Relaxed surfaces of Cs2TlInI6 (Fm-3m)

Miller indices refer to the conventional cell with roughly a = 12.6 Å. A slab's termination, or an adsorbate's site, needn't be the most stable one. Unless it was free, the lattice is the bulk crystal's, which may come from another functional.

A (110) slab with CO added as an adsorbate (1 C, 4 Cs, 12 I, 2 In, 1 O and 2 Tl atoms), relaxed in r2SCAN+rVV10 with the first 12 atoms held:
22
Lattice="8.6896 0 0 0 12.289 0 0 0 24.8384" pbc="T T F"
I 2.11 0 6.984
I 6.58 0 6.984
In 4.345 0 8.67
Tl 4.345 6.145 8.979
I 4.345 2.888 9.071
I 4.345 9.401 9.071
Cs 0 2.646 9.328
Cs 0 9.643 9.328
I 2.288 0 11.054
I 6.402 0 11.054
I 2.057 6.145 11.285
I 6.633 6.145 11.285
Cs 4.349 3.476 13.006
Cs 4.351 8.798 13.008
I 0.002 3.265 13.292
I 0.005 9.042 13.261
Tl 0.001 0.012 13.359
In 0.008 6.155 13.655
I 2.24 6.165 15.355
I 6.468 6.168 15.357
C 4.37 3.207 16.462
O 4.377 3.385 17.573

A (110) slab (4 Cs, 12 I, 2 In and 2 Tl atoms), relaxed in r2SCAN+rVV10 with the first 12 atoms held:
20
Lattice="8.6896 0 0 0 12.289 0 0 0 24.8384" pbc="T T F"
I 2.11 0 6.984
I 6.58 0 6.984
In 4.345 0 8.67
Tl 4.345 6.145 8.979
I 4.345 2.888 9.071
I 4.345 9.401 9.071
Cs 0 2.646 9.328
Cs 0 9.643 9.328
I 2.288 0 11.054
I 6.402 0 11.054
I 2.057 6.145 11.285
I 6.633 6.145 11.285
Cs 4.344 3.459 13.004
Cs 4.333 8.786 13.014
I 8.643 3.253 13.245
I 0.007 9.031 13.282
Tl 0.007 0.001 13.36
In 8.666 6.141 13.658
I 2.209 6.106 15.355
I 6.438 6.143 15.354
